Relaxed structures from a DFT study of one Al atom on free-standing monolayer 1T-SnS2 with two S vacancies, one in each face and as close as they can be

They can include metastable forms and reference structures, such as a clean host or a free molecule. Learned potentials proposed many of the starting structures, and made any amorphous part.

A slab (AlS30Sn16, net moment 1 μB), relaxed in r2SCAN+rVV10:
47
Lattice="14.6204 0 0 -7.3102 12.6617 0 0 0 17" pbc="T T F"
Sn 0.022 0.528 6.453
S 1.182 2.822 6.483
S 4.854 2.767 6.818
S -1.026 5.866 6.974
S 2.784 5.864 6.976
S -4.767 12.208 7.049
S 8.275 2.639 7.091
S 11.832 2.617 7.064
S 0.889 8.958 7.094
S -0.956 12.102 7.097
S 6.46 5.94 7.172
S 9.997 5.914 7.158
S -2.86 9.011 7.184
S 2.745 12.108 7.173
S 4.606 8.928 7.254
S 8.131 9.276 7.591
Sn 2.967 1.743 7.957
Sn 0.87 4.71 8.273
Sn 6.449 1.573 8.504
Sn 4.596 4.783 8.451
Sn 11.853 4.757 8.495
Sn -0.949 7.91 8.54
Sn 10.029 1.552 8.574
Al 13.308 1.677 8.603
Sn 8.229 4.751 8.606
Sn 2.706 7.871 8.572
Sn 0.888 11.064 8.557
Sn -2.78 11.074 8.664
Sn 6.367 7.914 8.835
Sn 10.003 7.95 8.755
Sn 4.525 10.981 8.883
Sn 8.127 11.143 9.485
S 2.683 3.494 9.697
S 4.439 0.645 9.839
S -0.84 3.567 9.792
S 0.872 6.732 9.914
S 8.186 0.521 10.038
S 6.341 3.658 9.975
S 10.088 3.664 10.017
S -2.706 6.792 10.041
S -0.907 10.012 10.038
S 11.921 0.632 10.096
S 4.452 6.697 10.082
S 2.607 9.952 10.121
S 8.226 6.784 10.193
S -4.371 9.935 10.351
S 6.165 9.746 10.547

A slab (AlS30Sn16, net moment 1 μB), relaxed in r2SCAN+rVV10:
47
Lattice="14.6204 0 0 -7.3102 12.6617 0 0 0 17" pbc="T T F"
S 1.037 2.791 6.437
S 4.79 2.742 6.565
S 2.767 5.822 6.646
S 4.629 8.716 6.646
S 0.875 8.972 6.644
S 2.637 12.232 6.556
S 11.829 2.68 6.72
S -0.983 5.836 6.67
S -0.969 12.15 6.716
S 8.303 2.681 6.821
S -2.881 9.033 6.846
S 6.496 5.903 6.898
S 10.025 5.899 6.868
S -4.734 12.099 6.894
S 8.119 9.173 7.183
Sn 4.415 10.935 7.618
Sn 2.909 1.76 7.796
Sn -0.84 1.595 7.945
Sn 0.912 4.77 8.033
Sn 2.695 7.875 8.119
Sn 0.878 11.069 8.106
Sn 6.474 1.603 8.203
Sn -2.727 4.764 8.224
Sn 4.614 4.785 8.169
Sn -0.937 7.927 8.174
Sn 10.121 1.578 8.321
Sn 8.256 4.754 8.334
Sn -2.718 11.116 8.289
Sn -4.575 7.924 8.434
Sn 6.364 7.922 8.592
Sn -6.276 11.142 8.725
S 2.802 10.063 9.432
S -0.802 3.647 9.518
S 2.72 3.631 9.502
S 4.54 0.624 9.578
S 0.919 6.833 9.585
S 8.217 0.457 9.661
S 6.374 3.673 9.701
S 4.403 6.747 9.732
S -2.687 6.835 9.744
S -0.858 10.052 9.663
S 10.115 3.715 9.759
Al 5.82 11.588 9.764
S 8.281 6.793 9.901
S -4.399 10.045 9.953
S 11.933 0.707 10.159
S 6.174 9.594 10.563

A slab (AlS30Sn16, net moment 1 μB), relaxed in r2SCAN+rVV10:
47
Lattice="14.6204 0 0 -7.3102 12.6617 0 0 0 17" pbc="T T F"
S 1.06 2.624 6.696
S 4.823 2.791 6.802
S -4.377 12.168 6.784
Sn 14.295 0.437 7
S 2.718 5.816 6.994
S -2.769 8.944 7.042
S -0.809 12.155 7.016
S 8.272 2.683 7.124
S -1.008 5.793 7.052
S 6.417 5.905 7.096
S 10.019 5.871 7.124
S 0.911 8.984 7.067
S 4.563 8.983 7.161
S 8.168 9.064 7.18
S 2.74 12.225 7.196
S 11.784 2.677 7.266
Sn 2.998 1.663 7.943
Sn 0.865 4.673 8.394
Sn 4.565 4.79 8.447
Sn -2.723 11.118 8.384
Sn 6.428 1.613 8.485
Sn -0.923 7.922 8.508
Sn 2.709 7.896 8.525
Sn 8.194 4.804 8.598
Sn 11.812 4.825 8.614
Sn 6.351 7.946 8.637
Sn 10.018 7.966 8.571
Sn 0.907 11.095 8.555
Sn 9.95 1.618 8.708
Sn 4.513 11.094 8.815
Sn 8.17 11.06 8.765
Al 13.129 1.805 8.964
S 2.706 3.483 9.725
S 4.451 0.607 9.781
S 0.888 6.787 9.929
S -0.956 10.05 9.947
S -0.906 3.714 10.016
S 6.314 3.706 9.97
S 4.489 6.788 10.014
S -2.756 6.93 10.032
S -4.496 10.104 10.009
S 8.096 0.545 10.076
S 9.992 3.774 10.111
S 8.203 6.905 10.067
S 2.644 9.983 10.082
S 11.71 0.652 10.304
S 6.375 9.911 10.252

A slab (AlS30Sn16, net moment 1 μB), relaxed in r2SCAN+rVV10:
47
Lattice="14.6204 0 0 -7.3102 12.6617 0 0 0 17" pbc="T T F"
S 2.562 12.276 6.628
S 0.963 2.773 6.66
S 4.606 8.711 6.657
S 0.848 8.942 6.723
S 4.638 2.673 6.831
S -0.974 5.793 6.832
S 2.742 5.791 6.782
S -4.567 12.064 6.835
S -0.96 12.147 6.808
S 11.818 2.629 6.89
S -2.826 8.971 6.902
S 8.275 2.66 6.957
S 10.031 5.834 6.96
S 6.449 5.867 6.987
S 8.149 9.044 7.08
Sn 4.359 10.94 7.611
Sn -0.819 1.684 8.155
Sn 2.797 1.653 8.187
Sn 0.924 4.772 8.241
Sn 2.689 7.878 8.19
Sn 0.859 11.058 8.184
Sn 6.429 1.593 8.347
Sn 4.585 4.771 8.334
Sn -0.939 7.908 8.269
Sn -2.708 11.094 8.337
Sn 8.224 4.747 8.442
Sn -2.747 4.755 8.375
Sn 10.105 1.549 8.456
Sn 10.051 7.899 8.461
Sn -6.21 11.099 8.509
Sn 6.368 7.964 8.56
S 2.813 10.075 9.461
Al 5.944 11.804 9.503
S -0.841 3.683 9.736
S 0.908 6.881 9.71
S -0.869 10.013 9.74
S 4.613 0.519 9.782
S 8.22 0.456 9.763
S 6.371 3.68 9.847
S 2.725 3.757 9.754
S -2.706 6.848 9.843
S 4.464 6.843 9.793
S 10.084 3.693 9.873
S 8.242 6.85 9.934
S -4.449 10.034 9.93
S 11.722 0.561 10.249
S 6.168 9.764 10.372

A slab (AlS30Sn16, net moment 1 μB), relaxed in r2SCAN+rVV10:
47
Lattice="14.6204 0 0 -7.3102 12.6617 0 0 0 17" pbc="T T F"
S 4.752 2.745 6.535
S 0.946 2.883 6.457
S 11.847 2.681 6.746
S -5.06 12.234 6.729
S 8.288 2.626 6.807
S -0.979 5.919 6.796
S 2.801 5.917 6.764
S -0.917 12.084 6.822
S 6.472 5.939 6.941
S 0.913 8.975 6.859
S 2.851 12.114 6.869
S 10.031 5.93 6.959
S -2.894 8.908 7.014
S 4.673 8.873 7.029
Al 7.486 11.789 7.508
S 8.094 9.412 7.566
Sn 2.817 1.776 7.677
Sn -0.928 1.643 8.091
Sn 0.925 4.808 8.097
Sn 6.422 1.554 8.187
Sn 4.584 4.767 8.195
Sn 10.085 1.549 8.306
Sn 8.242 4.714 8.329
Sn -2.73 4.757 8.284
Sn 0.975 11.087 8.282
Sn -0.902 7.94 8.358
Sn 2.752 7.933 8.357
Sn -2.742 11.063 8.448
Sn 4.745 11.1 8.439
Sn -4.516 7.876 8.672
Sn 6.325 7.866 8.676
S 4.347 0.713 9.521
S 2.688 3.543 9.484
S -0.824 3.645 9.611
S 8.191 0.534 9.73
S 6.339 3.619 9.68
S 0.925 6.826 9.742
S 11.902 0.647 9.806
S 10.096 3.661 9.758
S -0.826 10.04 9.815
S 2.784 10.067 9.783
S -2.621 6.739 9.898
S 4.45 6.65 9.878
Sn 8.128 10.803 9.909
S 8.235 6.749 9.958
S -4.317 9.76 10.399
S 6.095 9.571 10.543

A slab (AlS30Sn16, net moment 1 μB), relaxed in r2SCAN+rVV10:
47
Lattice="14.6204 0 0 -7.3102 12.6617 0 0 0 17" pbc="T T F"
S 0.974 2.73 6.062
S 11.611 2.949 6.078
S 7.956 2.861 6.438
S 2.845 5.67 6.417
S -0.938 5.937 6.4
S 2.876 12.311 6.53
S 4.549 2.648 6.605
S 0.794 9.202 6.569
S 9.914 5.991 6.732
S -0.936 12.125 6.711
S -2.859 8.977 6.82
S -4.709 11.898 6.869
Sn -1.016 1.758 7.023
S 6.388 6.083 6.957
S 8.094 9.002 7.483
S 5.176 10.023 7.529
Sn 9.799 1.806 7.596
Al 4.867 12.199 7.594
Sn 0.922 4.747 7.732
Sn -2.739 4.826 7.823
Sn 2.781 7.93 7.905
Sn 2.731 1.569 7.952
Sn -0.874 7.954 8.044
Sn 6.3 1.568 8.106
Sn 4.519 4.78 8.124
Sn 8.183 4.775 8.158
Sn 0.895 11.091 8.214
Sn -2.762 11.078 8.272
Sn -4.488 7.904 8.489
Sn -6.342 11.123 8.935
S -0.935 3.365 8.959
Sn 6.586 7.716 9.046
S 10.176 3.535 9.318
S 0.905 6.729 9.329
S 8.343 0.652 9.4
S 2.574 3.719 9.42
S 4.536 0.553 9.634
S 6.373 3.638 9.569
S -2.569 6.674 9.58
S -0.903 10.015 9.642
S 12.051 0.194 9.737
S 4.532 6.667 9.848
Sn 4.563 10.465 9.907
S 8.497 6.514 10.035
S -4.31 9.948 10.02
S 2.264 9.894 10.09
S 6.451 9.442 10.938

A slab (AlS30Sn16, net moment 1 μB), relaxed in r2SCAN+rVV10:
47
Lattice="14.6204 0 0 -7.3102 12.6617 0 0 0 17" pbc="T T F"
S 4.64 2.641 6.647
S 0.965 2.707 6.617
S 4.537 8.8 6.633
S 2.577 12.173 6.59
S 8.22 2.64 6.744
S -0.967 5.809 6.738
S 2.731 5.76 6.745
S 6.399 5.77 6.744
S 0.835 8.937 6.746
S 11.908 2.569 6.77
S 10.032 5.851 6.804
S 8.097 9.145 6.782
S -1.077 12.047 6.856
S -2.828 9.106 6.955
S -5.216 12.012 7.7
Al 7.299 11.053 7.759
Sn 4.513 11.174 7.868
Sn 2.786 1.765 7.99
Sn 6.405 1.558 8.214
Sn 10.016 1.575 8.211
Sn 0.868 4.719 8.153
Sn 8.22 4.743 8.224
Sn 11.864 4.705 8.215
Sn 4.574 4.773 8.213
Sn 2.735 7.895 8.165
Sn 6.366 7.883 8.178
Sn 0.927 11.051 8.179
Sn 13.669 1.429 8.285
Sn -0.925 7.863 8.28
Sn 10 7.943 8.381
Sn -2.628 10.989 8.614
S 2.889 10.064 9.51
S 2.715 3.627 9.649
S 8.177 0.483 9.667
S 11.661 0.457 9.677
S 4.467 0.575 9.708
S -0.897 3.62 9.652
S 6.357 3.685 9.669
S 10.017 3.685 9.68
S -2.728 6.756 9.732
S 0.931 6.79 9.667
S 4.548 6.843 9.694
S 8.144 6.838 9.726
S -0.699 9.961 9.819
S 6.777 10.306 9.823
S -4.178 9.786 10.223
Sn -5.783 11.737 10.41

A slab (AlS30Sn16, net moment 1 μB), relaxed in r2SCAN+rVV10:
47
Lattice="14.6204 0 0 -7.3102 12.6617 0 0 0 17" pbc="T T F"
S 6.829 11.374 6.512
S 4.778 2.697 6.639
S -4.439 12.081 6.634
S 4.46 8.764 6.737
S 0.923 2.53 6.839
S -0.805 12.04 6.773
S 2.768 12.149 6.827
S 8.372 2.58 6.924
S -0.903 5.689 6.923
S 2.765 5.738 6.856
S 6.51 5.791 6.887
S -2.764 8.775 6.865
S 0.932 8.884 6.877
S 11.864 2.555 7.028
S 10.128 5.789 6.982
Al 4.732 10.972 7.037
Sn 2.963 1.564 7.862
Sn -2.753 11.007 8.138
Sn 6.453 1.518 8.218
Sn 0.979 4.627 8.32
Sn 4.653 4.732 8.263
Sn -0.848 7.827 8.344
Sn 0.931 11 8.32
Sn 8.256 4.702 8.372
Sn 2.758 7.838 8.359
Sn 6.441 7.99 8.444
Sn 10.081 1.519 8.541
Sn 13.693 1.477 8.504
Sn -2.67 4.635 8.465
Sn -4.351 7.731 8.594
Sn -6.506 11.587 8.736
S 4.497 0.486 9.587
S 2.836 3.494 9.632
S -4.584 9.943 9.623
Sn 4.579 11.106 9.615
S -0.967 9.98 9.718
S 8.121 0.438 9.786
S 6.398 3.602 9.753
S 0.98 6.742 9.799
S 4.632 6.809 9.79
S -0.792 3.661 9.901
S 10.055 3.694 9.909
S 8.327 6.8 9.879
S -2.573 6.744 9.958
S 2.483 9.82 10.046
S 6.584 9.96 10.38
S 11.499 0.663 10.488

A slab (AlS30Sn16, net moment 1 μB), relaxed in r2SCAN+rVV10:
47
Lattice="14.6204 0 0 -7.3102 12.6617 0 0 0 17" pbc="T T F"
Sn 13.743 1.283 6.471
S 1.041 2.843 6.981
S 11.689 2.737 7.11
S -0.915 5.836 7.337
S -4.488 12.126 7.29
S 8.179 2.61 7.396
S 6.381 5.815 7.421
S 10.026 5.831 7.367
S 2.774 5.876 7.352
S -2.76 8.983 7.401
S 0.937 9.007 7.449
S 8.149 8.965 7.403
S -0.874 12.14 7.429
S 4.483 2.59 7.488
S 4.57 9.083 7.542
S 2.894 12.04 7.545
Sn -2.706 4.712 8.733
Sn 0.928 4.735 8.728
Sn -6.44 11.159 8.746
Sn 10.095 1.576 8.771
Sn 8.226 4.735 8.832
Sn 10.03 7.927 8.849
Sn -2.785 11.118 8.844
Sn 2.569 1.539 8.932
Sn 6.36 1.585 8.907
Sn 4.556 4.728 8.865
Sn -0.941 7.929 8.862
Sn 2.711 7.872 8.909
Sn 6.395 7.906 8.944
Sn 0.864 11.084 8.938
Al -0.479 1.357 9.307
Sn 4.449 10.923 9.289
S -0.81 3.493 10.13
S 12.182 0.534 10.241
S 10.148 3.647 10.236
S 8.304 0.552 10.332
S 6.431 3.701 10.341
S 2.697 3.826 10.31
S -2.747 6.795 10.275
S 0.855 6.804 10.289
S 4.56 6.826 10.348
S 8.259 6.82 10.337
S -0.993 10.028 10.344
S -4.659 10.09 10.276
S 4.562 0.509 10.363
S 2.581 9.949 10.529
S 6.34 9.921 10.512

A slab (AlS30Sn16, net moment 1 μB), relaxed in r2SCAN+rVV10:
47
Lattice="14.6204 0 0 -7.3102 12.6617 0 0 0 17" pbc="T T F"
S 1.087 2.671 6.677
S 4.828 2.795 6.822
S -4.427 12.187 6.827
Sn -0.245 0.458 7.009
S 2.726 5.828 7.006
S -0.835 12.154 7.034
S 8.275 2.678 7.131
S -1.013 5.809 7.053
S 6.422 5.906 7.121
S 10.014 5.876 7.138
S -2.789 8.959 7.067
S 0.906 8.985 7.078
S 4.569 8.964 7.183
S 8.154 9.078 7.242
S 2.737 12.212 7.198
S 11.799 2.669 7.254
Sn 2.996 1.685 7.969
Sn 0.866 4.688 8.389
Sn -2.747 11.124 8.421
Sn 6.432 1.61 8.501
Sn 4.568 4.79 8.465
Sn -0.931 7.931 8.519
Sn 2.706 7.897 8.544
Sn 8.199 4.793 8.611
Sn 11.815 4.824 8.608
Sn 10.011 7.965 8.604
Sn 0.9 11.095 8.561
Sn 9.964 1.606 8.697
Sn 6.348 7.93 8.683
Sn 4.521 11.076 8.821
Al 13.153 1.813 8.95
Sn 8.127 11.044 8.876
S 2.697 3.491 9.741
S 4.452 0.617 9.805
S 0.881 6.791 9.938
S -0.899 3.722 10.008
S 6.319 3.699 9.988
S 4.478 6.773 10.041
S -2.754 6.92 10.043
S -0.96 10.054 9.963
S 8.112 0.543 10.081
S 10.009 3.757 10.107
S 8.209 6.882 10.098
S 2.641 9.988 10.091
S -4.493 10.091 10.062
S 11.743 0.649 10.286
S 6.337 9.866 10.323

A slab (AlS30Sn16, net moment 1 μB), relaxed in r2SCAN+rVV10:
47
Lattice="14.6204 0 0 -7.3102 12.6617 0 0 0 17" pbc="T T F"
S 11.722 2.985 6.172
S 0.998 2.737 6.304
S 3.039 12.488 6.278
S 7.975 2.923 6.39
S 4.573 2.658 6.636
S -0.855 5.937 6.676
S 9.959 6.068 6.679
S -4.547 11.951 6.833
S -0.813 12.103 6.786
S 2.777 5.952 6.878
S 6.336 6.146 6.895
S -2.697 8.994 6.855
S 1.129 8.783 7.024
Sn 13.6 1.673 7.238
S 8.115 9.156 7.247
Sn 9.834 1.863 7.545
S 4.71 9.742 7.746
Al 4.684 12.028 7.664
Sn -2.747 4.846 7.932
Sn 2.808 1.55 8.037
Sn 6.39 1.594 8.097
Sn 0.881 4.644 8.056
Sn 8.194 4.869 8.081
Sn 4.557 4.753 8.185
Sn -0.892 7.939 8.328
Sn -2.625 11.103 8.299
Sn -4.51 7.988 8.377
Sn 1.109 11.134 8.405
Sn 2.537 7.724 8.775
Sn 6.545 7.922 8.781
Sn -6.293 11.247 8.751
S -0.969 3.286 9.187
S 10.139 3.635 9.308
S 8.397 0.993 9.448
S 6.41 3.724 9.547
S 2.659 3.654 9.584
S 4.66 0.585 9.665
S -2.704 6.754 9.678
S 11.824 0.055 9.791
S 0.69 6.509 9.849
S -0.884 10.013 9.792
S 4.559 6.737 9.888
S 8.409 6.673 9.876
S -4.378 10.018 9.917
Sn 4.535 10.36 10.188
S 2.452 9.392 10.73
S 6.642 9.485 10.828

A slab (AlS30Sn16, net moment 1 μB), relaxed in r2SCAN+rVV10:
47
Lattice="14.6204 0 0 -7.3102 12.6617 0 0 0 17" pbc="T T F"
S 1.033 2.705 6.54
S 4.809 2.758 6.569
S 2.78 5.851 6.742
S 2.679 12.183 6.725
S 11.797 2.664 6.788
S -0.942 5.842 6.754
S 4.614 8.823 6.77
S 0.92 8.97 6.816
Al 4.702 11.11 6.754
S -0.899 12.127 6.79
S 8.334 2.665 6.854
S 6.502 5.941 6.9
S 10.059 5.912 6.908
S -2.797 8.985 6.886
S -4.621 12.122 6.874
S 8.147 9.253 7.257
Sn 2.965 1.709 7.782
Sn 13.725 1.478 8.029
Sn 0.93 4.727 8.109
Sn 6.479 1.597 8.216
Sn 4.627 4.789 8.188
Sn -2.704 4.751 8.281
Sn 8.272 4.771 8.34
Sn -0.911 7.916 8.282
Sn 2.734 7.912 8.278
Sn -2.732 11.12 8.292
Sn 0.928 11.073 8.271
Sn 10.121 1.589 8.388
Sn 6.421 7.948 8.544
Sn -4.549 7.955 8.467
Sn -6.349 11.192 9.002
Sn 4.718 11.141 9.373
S 2.752 3.551 9.512
S 4.532 0.645 9.599
S -0.805 3.603 9.578
S 8.22 0.534 9.731
S 6.386 3.688 9.703
S 0.929 6.79 9.679
S -0.879 10.046 9.732
S 10.1 3.725 9.793
S -2.661 6.819 9.794
S 4.513 6.77 9.767
S 8.271 6.822 9.907
S 2.59 9.928 9.903
S -4.316 9.986 10.003
S 11.732 0.743 10.19
S 6.336 9.669 10.46

A slab (AlS30Sn16, net moment 1 μB), relaxed in r2SCAN+rVV10:
47
Lattice="14.6204 0 0 -7.3102 12.6617 0 0 0 17" pbc="T T F"
S 1.063 2.858 6.493
S 2.645 12.274 6.593
S 11.803 2.705 6.749
S 2.792 5.843 6.714
S -0.953 5.86 6.737
S 4.652 8.728 6.663
S 0.887 8.983 6.689
S 4.694 2.696 6.757
S -0.934 12.168 6.779
S 8.299 2.677 6.894
S 10.043 5.895 6.92
S -2.824 9.02 6.891
S -4.617 12.059 6.862
S 6.491 5.9 6.963
S 8.138 9.122 7.155
Sn 4.422 10.948 7.624
Sn -0.786 1.649 7.892
Sn 2.813 1.712 8.077
Sn 0.948 4.793 8.115
Sn -0.912 7.939 8.222
Sn 2.718 7.895 8.16
Sn 0.894 11.082 8.153
Sn 6.465 1.613 8.302
Sn -2.702 4.778 8.276
Sn 4.617 4.785 8.268
Sn -2.688 11.128 8.333
Sn 10.154 1.585 8.355
Sn 8.267 4.759 8.396
Sn -4.547 7.93 8.464
Sn 6.394 7.953 8.598
Sn -6.21 11.159 8.606
S 2.83 10.086 9.454
S -0.789 3.639 9.554
S 0.927 6.879 9.641
S 8.294 0.483 9.704
S 4.635 0.568 9.729
S 2.741 3.777 9.662
S -0.834 10.041 9.71
Al 5.919 11.662 9.655
S 6.406 3.695 9.794
S 10.146 3.699 9.799
S 4.47 6.816 9.771
S -2.661 6.851 9.792
S 8.289 6.831 9.931
S -4.413 10.056 9.953
S 11.926 0.695 10.151
S 6.186 9.661 10.508

A slab (S30Sn16), relaxed in r2SCAN+rVV10:
46
Lattice="14.6204 0 0 -7.3102 12.6617 0 0 0 17" pbc="T T F"
S 4.748 2.671 6.846
S 1.05 2.768 6.766
S 11.812 2.576 6.989
S -0.945 5.838 6.972
S 6.417 5.813 6.998
S 10.08 5.763 7.036
S 2.79 5.885 6.979
S 8.276 8.894 7.029
S 8.273 2.59 7.066
S -2.778 9.037 7.111
S 0.905 8.98 7.105
S -0.994 12.096 7.103
S 4.583 9.161 7.197
S 2.774 12.058 7.212
S -5.001 12.063 7.473
Sn 2.895 1.715 8.095
Sn 13.746 1.433 8.216
Sn 0.906 4.735 8.338
Sn 4.618 4.801 8.428
Sn 6.501 7.976 8.438
Sn 6.431 1.571 8.498
Sn 8.248 4.745 8.485
Sn 11.888 4.693 8.454
Sn -0.947 7.895 8.523
Sn 2.735 7.887 8.544
Sn 9.984 7.924 8.494
Sn 10.066 1.555 8.591
Sn -2.831 11.07 8.648
Sn 0.835 11.062 8.589
Sn 4.379 11.003 8.951
S -0.84 3.523 9.767
S 2.737 3.594 9.775
S 4.485 0.624 9.904
S 6.381 3.698 9.921
S 0.898 6.747 9.928
S -2.751 6.801 9.936
S 4.616 6.866 9.932
Sn -6.2 11.756 9.899
S 8.169 0.521 10.025
S 10.067 3.687 9.982
S 8.211 6.82 9.983
S -0.939 9.994 10.04
S 6.45 10.074 10.016
S 11.779 0.491 10.131
S -4.448 9.898 10.234
S 2.582 9.89 10.18
